Relaxed structures from a DFT study of a Ge dangling bond (backed by two Ge and one O) near the interface of Al2O3 on Ge(001)

They can include metastable forms and reference structures, such as a clean host or a free molecule. Learned potentials proposed many of the starting structures, and made any amorphous part.

A reaction's end (Al52Ge96H5O90, charge +1), relaxed in r2SCAN:
243
Lattice="11.3521 0 0 0 11.3521 0 0.9681 0.4424 29.8057" pbc="T T T"
O 8.513 8.753 0.077
Ge 5.014 10.568 0.421
Ge 2.056 1.954 0.511
Ge 4.394 4.23 0.476
Ge 7.475 1.416 0.696
Ge 10.585 4.875 0.726
Ge 1.068 6.535 0.811
Ge 7.456 7.444 0.822
Ge 9.87 9.709 0.876
Ge 3.347 0.315 1.886
Ge 5.97 2.932 1.913
Ge 0.287 3.027 1.905
Ge 3.072 5.733 1.952
Ge 5.823 8.792 1.972
Ge 8.842 5.851 2.095
Ge 0.233 8.467 2.068
Ge 8.764 0.056 2.197
Ge 1.75 10.116 3.212
Ge 4.462 7.247 3.328
Ge 10.28 1.547 3.381
Ge 7.335 4.405 3.364
Ge 4.629 1.591 3.494
Ge 1.751 4.296 3.454
Ge 7.326 9.99 3.539
Ge 10.182 7.225 3.617
Ge 0.358 0.128 4.77
Ge 8.798 2.967 4.773
Ge 5.928 5.846 4.775
Ge 3.078 8.676 4.755
Ge 5.975 0.124 4.903
Ge 3.152 2.938 4.897
Ge 0.309 5.737 4.861
Ge 8.763 8.638 4.969
Ge 10.214 4.347 6.246
Ge 4.549 4.42 6.247
Ge 1.693 7.234 6.228
Ge 4.515 10.042 6.234
Ge 10.246 10.098 6.244
Ge 1.73 1.507 6.28
Ge 7.413 1.557 6.265
Ge 7.34 7.189 6.3
Ge 8.832 0.144 7.686
Ge 0.279 2.939 7.664
Ge 5.966 2.98 7.654
Ge 3.124 5.828 7.659
Ge 8.799 5.763 7.662
Ge 0.269 8.635 7.655
Ge 5.929 8.643 7.673
Ge 3.138 11.44 7.684
Ge 4.563 1.527 9.085
Ge 10.233 1.552 9.114
Ge 1.708 4.377 9.075
Ge 7.388 4.367 9.082
Ge 4.529 7.234 9.092
Ge 10.206 7.195 9.085
Ge 1.699 10.036 9.068
Ge 7.378 10.057 9.084
Ge 3.111 2.924 10.494
Ge 8.776 2.948 10.506
Ge 5.978 5.816 10.457
Ge 11.645 5.788 10.515
Ge 3.093 8.633 10.493
Ge 8.773 8.603 10.5
Ge 5.996 11.493 10.537
Ge 11.676 11.475 10.477
Ge 4.578 4.371 11.825
Ge 10.236 10.06 11.825
Ge 10.196 4.352 11.906
Ge 1.705 7.233 11.947
Ge 4.495 10.067 11.885
Ge 1.702 1.508 11.971
Ge 7.417 1.557 12.001
Ge 7.336 7.196 11.955
Ge 3.174 5.739 13.249
Ge 5.951 3.044 13.347
Ge 8.788 5.748 13.339
Ge 5.858 8.647 13.311
Ge 11.617 8.714 13.303
Ge 8.906 11.423 13.32
Ge 11.533 2.868 13.352
Ge 3.162 11.464 13.409
Ge 1.711 4.309 14.589
Ge 7.316 10.105 14.612
Ge 10.158 7.308 14.652
Ge 4.648 1.542 14.79
Ge 4.523 7.119 14.763
Ge 1.682 10.057 14.839
Ge 7.505 4.248 14.864
Ge 10.275 1.403 14.952
Ge 11.721 5.906 15.818
Ge 6.509 0.575 15.987
Ge 6.35 6.032 16.038
Ge 8.571 8.62 16.012
Ge 2.933 2.76 16.057
Ge 2.838 8.333 16.104
Ge 8.339 2.286 16.159
Ge 0.573 11.58 16.491
O 7.492 7.291 16.669
O 1.43 7.151 16.776
O 1.753 1.61 17.035
H 11.067 5.205 17.022
H 6.122 0.258 17.422
O 3.579 9.132 17.438
O 9.118 9.525 17.38
O 6.23 3.207 17.473
O 3.089 3.579 17.622
O 5.873 5.931 17.798
O 8.758 2.322 17.941
H 2.513 5.106 18.009
O 11.572 11.065 18.104
O 6.459 9.207 18.206
Al 1.832 2.678 18.602
Al 5.564 4.359 18.564
Al 0.992 6.969 18.558
Al 6.614 7.439 18.575
Al 4.753 9.199 18.688
Al 7.047 2.339 18.841
O 2.027 5.512 18.762
O 11.466 3.077 18.947
Al 8.384 9.396 18.995
O 5.783 1.228 19.21
O 1.305 8.487 19.208
O 10.824 6.239 19.285
O 8.169 7.603 19.386
Al 11.666 9.884 19.427
Al 9.872 2.181 19.485
O 5.052 7.713 19.593
O 4.464 4.686 19.843
O 6.796 3.877 19.911
O 10.072 9.18 19.863
O 4.424 10.406 19.932
Al 11.136 4.581 20.009
O 7.705 10.625 20.076
O 8.159 1.803 20.183
O 2.51 2.946 20.211
Al 6.019 11.26 20.232
Al 2.797 4.899 20.321
Al 9.805 7.449 20.337
O 10.299 0.694 20.553
O 9.704 3.741 20.565
O 1.364 10.776 20.702
O 1.102 4.954 21.121
Al 3.088 10.488 21.112
O 3.036 6.512 21.155
Al 8.554 0.322 21.331
Al 5.661 4.413 21.252
Al 4.557 7.522 21.304
Al 8.221 3.165 21.38
Al 11.622 0.473 21.693
O 5.693 6.141 21.677
O 11.19 7.322 21.702
O 8.791 6.977 21.812
Al 2.714 2.396 21.918
Al 1.431 6.562 21.912
O 3.432 0.663 22.049
O 3.497 8.996 22.016
O 6.237 11.522 21.999
O 4.517 3.328 22.099
O 6.245 8.522 22.117
O 0.945 1.94 22.334
Al 7.092 6.994 22.3
O 7.219 4.209 22.382
O 8.689 1.759 22.466
O 8.506 10.369 22.68
Al 4.895 0.604 23.09
Al 10.054 7.093 23.06
Al 6.762 9.886 23.121
O 11.269 10.907 23.169
O 2.543 3.268 23.53
O 1.708 6.617 23.577
Al 3.841 9.075 23.776
Al 4.262 3.475 23.866
O 5.102 10.379 23.882
O 7.404 6.443 23.96
Al 9.755 10.264 23.996
Al 0.864 2.696 24.083
Al 7.108 4.584 24.137
Al 8.818 1.863 24.187
O 10.369 5.775 24.235
O 10.015 8.458 24.162
O 4.808 1.839 24.33
O 10.267 2.886 24.406
O 4.429 7.593 24.364
O 5.294 4.787 24.535
O 7.352 2.765 24.608
Al 1.035 10.918 24.586
Al 12.109 5.906 24.746
O 2.57 10.014 24.651
O 7.143 9.13 24.834
O 9.002 11.62 24.965
O 1.302 1.237 25.072
O 0.829 4.225 25.212
Al 9.923 4.38 25.403
Al 4.891 6.355 25.443
Al 7.641 7.475 25.379
O 11.177 10.078 25.582
O 8.148 4.714 25.699
Al 10.714 8.259 25.945
Al 5.156 1.477 26.074
O 12.017 6.984 26.141
O 6.563 0.39 26.18
Al 6.418 9.984 26.277
Al 7.287 3.244 26.369
O 9.045 7.649 26.408
Al 3.238 10.142 26.378
O 3.71 0.573 26.467
O 6.332 6.895 26.469
O 2.754 3.094 26.651
O 3.761 5.878 26.716
Al 8.383 11.707 26.722
Al 2.115 1.439 26.786
O 5.62 3.001 26.829
O 8.463 2.156 27.01
Al 0.897 3.832 26.988
O 2.757 8.499 26.966
O 4.877 9.595 26.956
O 10.431 4.037 27.065
O 1.678 10.96 27.227
Al 2.142 6.827 27.277
O 7.918 9.975 27.316
Al 11.25 10.577 27.447
O 11.932 2.164 27.522
Al 3.474 4.337 27.605
O 9.977 11.751 27.56
O 10.713 8.907 27.662
Al 10.126 2.272 27.796
O 1.776 5.083 27.873
Al 8.978 8.677 27.95
Al 6.391 6.823 28.279
Al 3.877 8.607 28.442
O 6.235 5.184 28.867
O 7.998 7.459 28.892
H 5.545 10.526 28.871
O 2.617 1.35 28.974
O 2.546 7.321 28.977
Al 2.123 11.032 28.999
O 5.247 7.787 29.077
H 10.964 5.052 29.16
O 11.757 10.804 29.311
O 3.954 3.764 29.363
O 9.643 2.58 29.479
O 3.289 9.915 29.458
O 7.318 0.739 29.674

A reaction's end (Al52Ge96H5O90, charge +1), relaxed in r2SCAN:
243
Lattice="11.3521 0 0 0 11.3521 0 0.9681 0.4424 29.8057" pbc="T T T"
O 8.527 8.755 0.083
Ge 5.018 10.579 0.393
Ge 2.069 1.961 0.507
Ge 4.405 4.234 0.463
Ge 7.487 1.429 0.666
Ge 10.595 4.882 0.7
Ge 1.077 6.545 0.792
Ge 7.465 7.45 0.816
Ge 9.884 9.715 0.861
Ge 3.361 0.324 1.877
Ge 5.984 2.944 1.906
Ge 0.303 3.046 1.895
Ge 3.084 5.749 1.938
Ge 5.831 8.808 1.954
Ge 8.856 5.858 2.082
Ge 0.252 8.48 2.061
Ge 8.78 0.073 2.179
Ge 1.763 10.134 3.197
Ge 4.471 7.266 3.308
Ge 10.291 1.568 3.363
Ge 1.763 4.319 3.441
Ge 7.347 4.42 3.35
Ge 4.64 1.606 3.48
Ge 7.333 10.014 3.516
Ge 10.189 7.242 3.599
Ge 3.088 8.696 4.746
Ge 0.369 0.147 4.759
Ge 8.811 2.99 4.768
Ge 5.939 5.868 4.763
Ge 5.986 0.144 4.898
Ge 3.166 2.961 4.89
Ge 0.319 5.757 4.854
Ge 8.774 8.661 4.957
Ge 7.427 1.577 6.249
Ge 4.567 4.441 6.234
Ge 10.224 4.374 6.238
Ge 1.704 7.255 6.211
Ge 4.523 10.063 6.222
Ge 10.258 10.121 6.229
Ge 1.738 1.534 6.263
Ge 7.348 7.212 6.282
Ge 3.144 0.117 7.68
Ge 8.844 0.169 7.68
Ge 0.291 2.966 7.662
Ge 5.988 3.006 7.654
Ge 3.134 5.849 7.651
Ge 8.811 5.798 7.664
Ge 0.284 8.661 7.652
Ge 5.936 8.663 7.669
Ge 4.573 1.559 9.068
Ge 10.244 1.577 9.102
Ge 1.717 4.409 9.064
Ge 7.415 4.389 9.08
Ge 10.217 7.235 9.083
Ge 4.536 7.251 9.081
Ge 1.712 10.061 9.06
Ge 7.388 10.08 9.065
Ge 6 0.164 10.522
Ge 3.121 2.959 10.494
Ge 8.814 2.979 10.526
Ge 5.991 5.833 10.458
Ge 11.654 5.825 10.519
Ge 3.096 8.65 10.499
Ge 8.791 8.663 10.516
Ge 11.68 11.502 10.486
Ge 4.573 4.411 11.82
Ge 10.264 4.359 11.926
Ge 7.359 7.222 11.931
Ge 4.513 10.082 11.861
Ge 10.253 10.111 11.863
Ge 1.722 1.525 11.956
Ge 7.432 1.567 11.976
Ge 1.701 7.268 11.957
Ge 5.947 3.039 13.314
Ge 3.154 5.766 13.273
Ge 8.868 5.823 13.324
Ge 5.881 8.674 13.308
Ge 11.614 2.902 13.425
Ge 11.599 8.739 13.365
Ge 3.146 11.45 13.397
Ge 8.937 11.513 13.387
Ge 7.383 10.079 14.599
Ge 4.645 1.507 14.736
Ge 7.497 4.333 14.728
Ge 1.722 4.404 14.688
Ge 4.468 7.216 14.722
Ge 10.291 7.22 14.75
Ge 1.654 10.126 14.87
Ge 10.189 1.619 15.027
Ge 6.419 0.438 15.986
Ge 6.283 6.067 15.986
Ge 8.62 8.559 16.005
Ge 3.08 2.849 16.065
Ge 11.593 5.691 16.175
Ge 2.756 8.325 16.194
Ge 7.835 2.461 16.416
Ge 0.61 0.456 16.585
O 7.436 7.291 16.636
O 1.569 7.051 16.834
O 1.772 1.914 17.071
O 6.364 3.127 17.364
O 3.601 9.168 17.433
O 9.101 9.508 17.364
H 5.922 11.518 17.395
O 3.579 3.56 17.626
H 9.01 5.248 17.746
O 5.793 5.848 17.707
O 8.681 2.256 18.043
H 8.419 4.888 18.02
O 11.719 11.011 18.083
O 6.472 9.169 18.205
Al 5.225 4.234 18.393
Al 1.837 3.159 18.574
Al 0.988 6.755 18.576
Al 6.593 7.365 18.55
Al 4.774 9.185 18.684
O 1.681 5.078 18.839
Al 7.037 2.388 19.003
O 11.409 3.044 18.975
Al 8.353 9.375 18.979
O 5.773 1.246 19.201
O 1.272 8.331 19.176
O 10.762 6.217 19.366
O 8.14 7.581 19.38
Al 11.699 9.777 19.39
Al 9.869 2.211 19.535
O 5.043 7.676 19.56
O 6.585 3.943 19.703
O 4.357 4.781 19.825
O 10.062 9.168 19.827
O 4.445 10.391 19.928
Al 11.209 4.579 20.032
O 7.709 10.655 20.045
O 2.495 3 20.222
Al 6.019 11.272 20.221
Al 9.79 7.441 20.334
O 8.102 1.892 20.358
Al 2.705 4.919 20.356
O 10.256 0.688 20.546
O 9.772 3.731 20.674
O 1.352 10.698 20.693
Al 5.623 4.423 21.131
O 2.956 6.571 21.095
Al 3.088 10.474 21.091
O 1.058 4.957 21.306
Al 4.524 7.495 21.261
Al 8.541 11.657 21.354
Al 8.426 3.114 21.622
Al 11.608 0.439 21.652
O 5.661 6.124 21.681
O 11.173 7.397 21.732
O 8.778 6.977 21.814
Al 2.715 2.381 21.87
Al 1.395 6.615 21.936
O 3.443 0.648 22.02
O 3.508 8.987 22
O 6.261 11.52 21.99
O 4.568 3.298 22.055
O 6.24 8.512 22.101
O 0.956 1.894 22.319
O 7.264 4.204 22.33
Al 7.074 6.98 22.277
O 8.828 1.66 22.579
O 8.495 10.332 22.679
Al 4.904 0.598 23.064
Al 10.038 7.104 23.057
Al 6.756 9.863 23.113
O 11.26 10.882 23.152
O 2.574 3.244 23.492
O 1.724 6.71 23.599
Al 4.295 3.458 23.804
Al 3.847 9.06 23.753
O 7.394 6.436 23.947
O 5.107 10.373 23.87
Al 0.893 2.691 24.045
Al 9.75 10.244 23.976
Al 7.114 4.579 24.094
O 10.384 5.783 24.231
O 9.993 8.451 24.185
O 4.83 1.829 24.312
Al 8.865 1.828 24.292
O 10.29 2.892 24.435
O 4.445 7.596 24.377
O 5.308 4.768 24.516
Al 1.042 10.903 24.549
O 7.373 2.756 24.578
O 2.582 10.008 24.633
Al 12.132 5.918 24.724
O 7.139 9.115 24.837
O 1.312 1.224 25.044
O 9.021 11.563 25.005
O 0.876 4.233 25.182
Al 9.935 4.401 25.396
Al 4.909 6.337 25.424
Al 7.65 7.462 25.367
O 11.216 10.061 25.585
O 8.155 4.712 25.675
Al 10.725 8.248 25.942
Al 5.168 1.471 26.054
O 12.021 6.968 26.149
O 6.573 11.732 26.19
Al 7.298 3.243 26.334
Al 6.419 9.972 26.27
O 3.721 0.567 26.45
O 9.049 7.629 26.412
Al 3.244 10.135 26.355
O 6.344 6.882 26.465
O 2.77 3.08 26.643
Al 2.121 1.428 26.738
O 3.78 5.869 26.707
Al 8.389 11.677 26.743
O 5.643 2.989 26.823
O 8.501 2.148 26.936
Al 0.922 3.83 26.956
O 2.765 8.496 26.959
O 4.881 9.596 26.968
O 10.458 4.051 27.053
O 1.695 10.96 27.224
Al 2.157 6.818 27.26
O 7.911 9.957 27.33
Al 11.264 10.57 27.428
O 11.943 2.157 27.486
Al 3.491 4.327 27.586
O 9.982 11.74 27.585
O 10.714 8.903 27.66
Al 10.146 2.273 27.762
O 1.798 5.07 27.868
Al 8.982 8.661 27.934
Al 6.4 6.822 28.268
Al 3.895 8.613 28.425
H 5.544 10.546 28.841
O 6.255 5.183 28.865
O 8.008 7.455 28.897
O 2.62 1.352 28.989
O 2.561 7.319 28.965
Al 2.142 11.032 28.986
H 10.971 5.052 29.137
O 5.257 7.784 29.075
O 11.776 10.796 29.303
O 9.632 2.603 29.438
O 3.974 3.761 29.358
O 3.303 9.912 29.46
O 7.325 0.752 29.657

A reaction's end (Al52Ge96H5O90, charge +1), relaxed in HSE06:
243
Lattice="11.3521 0 0 0 11.3521 0 0.9681 0.4424 29.8057" pbc="T T T"
O 8.545 8.737 0.083
Ge 5.026 10.565 0.449
Ge 2.064 1.967 0.533
Ge 4.39 4.235 0.489
Ge 7.474 1.429 0.673
Ge 10.613 4.884 0.758
Ge 1.088 6.554 0.816
Ge 7.479 7.451 0.835
Ge 9.889 9.71 0.871
Ge 3.365 0.327 1.901
Ge 5.984 2.943 1.918
Ge 0.327 3.05 1.948
Ge 3.093 5.757 1.963
Ge 5.862 8.809 2
Ge 8.865 5.866 2.115
Ge 0.258 8.487 2.078
Ge 8.795 0.085 2.176
Ge 1.779 10.133 3.227
Ge 4.495 7.264 3.343
Ge 10.308 1.563 3.395
Ge 7.357 4.415 3.374
Ge 4.655 1.605 3.507
Ge 1.788 4.327 3.481
Ge 7.368 10.022 3.547
Ge 10.212 7.244 3.631
Ge 0.392 0.147 4.785
Ge 8.828 2.989 4.787
Ge 5.964 5.866 4.788
Ge 3.116 8.698 4.77
Ge 6.012 0.147 4.915
Ge 3.192 2.962 4.916
Ge 0.343 5.764 4.882
Ge 8.802 8.668 4.981
Ge 1.734 7.26 6.243
Ge 1.765 1.535 6.295
Ge 7.45 1.579 6.28
Ge 4.594 4.442 6.265
Ge 10.247 4.372 6.265
Ge 7.379 7.214 6.311
Ge 4.557 10.066 6.252
Ge 10.289 10.121 6.262
Ge 3.18 0.118 7.7
Ge 8.88 0.174 7.697
Ge 0.317 2.969 7.684
Ge 6.015 3.009 7.673
Ge 8.843 5.798 7.687
Ge 3.166 5.852 7.67
Ge 0.316 8.66 7.672
Ge 5.979 8.671 7.692
Ge 4.605 1.566 9.099
Ge 10.277 1.577 9.137
Ge 1.746 4.415 9.093
Ge 7.444 4.387 9.108
Ge 10.261 7.231 9.113
Ge 4.572 7.256 9.101
Ge 1.74 10.065 9.084
Ge 7.442 10.086 9.1
Ge 6.061 0.186 10.531
Ge 3.137 2.954 10.508
Ge 8.845 2.981 10.547
Ge 6.024 5.838 10.465
Ge 3.136 8.655 10.499
Ge 8.857 8.662 10.535
Ge 0.368 11.501 10.501
Ge 0.344 5.827 10.553
Ge 4.604 4.403 11.829
Ge 4.556 10.105 11.845
Ge 7.415 7.22 11.929
Ge 10.306 10.12 11.914
Ge 1.728 1.54 11.994
Ge 7.487 1.568 12.025
Ge 10.295 4.36 11.962
Ge 1.754 7.283 11.989
Ge 5.951 8.702 13.237
Ge 5.986 3.056 13.313
Ge 3.212 5.775 13.275
Ge 8.874 5.803 13.333
Ge 11.711 8.777 13.403
Ge 3.213 11.478 13.367
Ge 9.004 11.517 13.426
Ge 11.59 2.86 13.457
Ge 7.388 10.106 14.593
Ge 4.691 1.528 14.736
Ge 1.801 4.32 14.656
Ge 4.629 7.215 14.678
Ge 10.225 7.333 14.706
Ge 7.506 4.325 14.782
Ge 1.762 10.232 14.941
Ge 10.158 1.629 15.164
Ge 11.751 5.877 15.866
Ge 6.488 0.504 15.977
Ge 6.342 6.061 16.007
Ge 2.906 8.32 16.014
Ge 8.565 8.589 16.033
Ge 3.123 2.811 16.112
Ge 7.953 2.486 16.398
Ge 0.613 0.457 16.586
O 1.613 7.086 16.582
O 7.595 7.181 16.707
O 1.777 1.947 17.117
H 11.117 5.258 17.115
O 6.399 3.165 17.395
O 9.036 9.585 17.37
H 5.992 11.483 17.359
O 3.601 3.572 17.649
O 5.789 5.879 17.719
O 3.321 8.287 17.79
O 6.132 9.038 17.866
O 8.709 2.339 18.096
O 11.781 10.934 18.069
Al 5.269 4.252 18.412
Al 1.967 7.076 18.373
Al 1.86 3.242 18.549
Al 6.575 7.417 18.496
O 1.884 5.312 18.71
Al 4.645 9.017 18.724
H 9.567 5.791 18.828
Al 7.018 2.399 18.99
O 11.408 3.167 18.986
Al 8.494 9.442 19.014
O 5.726 1.277 19.194
O 1.103 8.217 19.269
O 8.102 7.71 19.362
Al 11.702 9.766 19.399
O 10.235 5.996 19.487
Al 9.842 2.193 19.567
O 5.172 7.684 19.716
O 6.605 3.947 19.753
O 4.386 4.808 19.847
O 4.347 10.358 19.838
O 10.063 9.208 19.885
O 7.624 10.621 19.981
Al 11.101 4.526 20.146
O 2.464 3.105 20.216
Al 5.939 11.265 20.153
Al 2.716 4.997 20.301
O 8.047 1.845 20.366
Al 9.688 7.506 20.418
O 10.223 0.673 20.546
O 1.331 10.676 20.707
O 9.761 3.602 20.79
O 2.94 6.675 21.008
Al 3.068 10.485 21.101
Al 5.613 4.417 21.161
O 1.036 5.065 21.18
Al 4.555 7.521 21.372
Al 8.421 11.633 21.367
Al 11.58 0.437 21.655
Al 8.342 3.044 21.658
O 11.063 7.37 21.677
Al 2.724 2.413 21.845
O 5.592 6.084 21.803
Al 1.347 6.713 21.82
O 8.685 7.035 21.862
O 6.237 11.494 21.925
O 3.452 0.668 21.972
O 3.499 9.023 22.03
O 4.56 3.267 22.06
O 6.165 8.47 22.181
O 0.961 1.894 22.287
O 7.244 4.202 22.352
Al 7.006 6.946 22.362
O 8.74 1.598 22.607
O 8.449 10.288 22.665
Al 4.907 0.609 23.031
Al 9.989 7.092 23.073
Al 6.729 9.825 23.153
O 11.249 10.885 23.157
O 2.559 3.258 23.467
O 1.624 6.734 23.492
Al 4.281 3.443 23.813
Al 3.841 9.082 23.789
O 5.106 10.393 23.857
Al 0.887 2.685 24.033
O 7.373 6.412 24.001
Al 9.736 10.232 23.956
Al 7.086 4.558 24.122
O 10.355 5.767 24.207
O 9.991 8.449 24.177
O 4.817 1.812 24.304
Al 8.848 1.809 24.322
O 10.28 2.876 24.395
O 4.396 7.582 24.379
O 5.278 4.756 24.536
O 7.35 2.745 24.563
O 2.578 10.029 24.649
Al 1.029 10.91 24.57
Al 12.113 5.928 24.676
O 7.109 9.088 24.857
O 1.313 1.235 25.033
O 9.013 11.524 24.987
O 0.858 4.242 25.146
Al 9.926 4.378 25.372
Al 4.883 6.336 25.447
Al 7.629 7.445 25.413
O 11.213 10.052 25.587
O 8.149 4.683 25.671
Al 10.716 8.251 25.939
Al 5.179 1.448 26.051
O 12.023 6.979 26.097
O 6.581 11.706 26.181
Al 7.307 3.211 26.325
Al 6.412 9.956 26.3
O 9.046 7.623 26.417
Al 3.226 10.154 26.382
O 3.713 0.585 26.462
O 6.318 6.874 26.489
Al 2.115 1.448 26.749
O 2.749 3.109 26.656
O 3.746 5.878 26.721
Al 8.4 11.639 26.727
O 8.545 2.113 26.829
O 5.677 2.939 26.823
Al 0.896 3.84 26.932
O 4.858 9.596 26.949
O 10.442 4.043 27.022
O 2.736 8.512 26.968
O 1.683 10.983 27.221
Al 2.125 6.839 27.263
O 7.914 9.937 27.331
Al 11.263 10.556 27.442
O 11.927 2.165 27.46
Al 3.417 4.364 27.632
O 9.98 11.722 27.578
Al 10.138 2.259 27.743
O 10.712 8.888 27.652
O 1.738 5.096 27.852
Al 8.986 8.647 27.957
Al 6.383 6.825 28.3
Al 3.863 8.61 28.436
O 6.235 5.194 28.894
O 7.996 7.458 28.917
H 5.546 10.497 28.912
O 2.577 1.376 29.011
O 2.543 7.316 28.971
Al 2.127 11.053 28.992
O 5.236 7.799 29.071
H 10.997 5.032 29.195
O 11.769 10.777 29.296
O 9.565 2.596 29.385
O 3.938 3.785 29.375
O 3.287 9.93 29.439
O 7.309 0.743 29.691
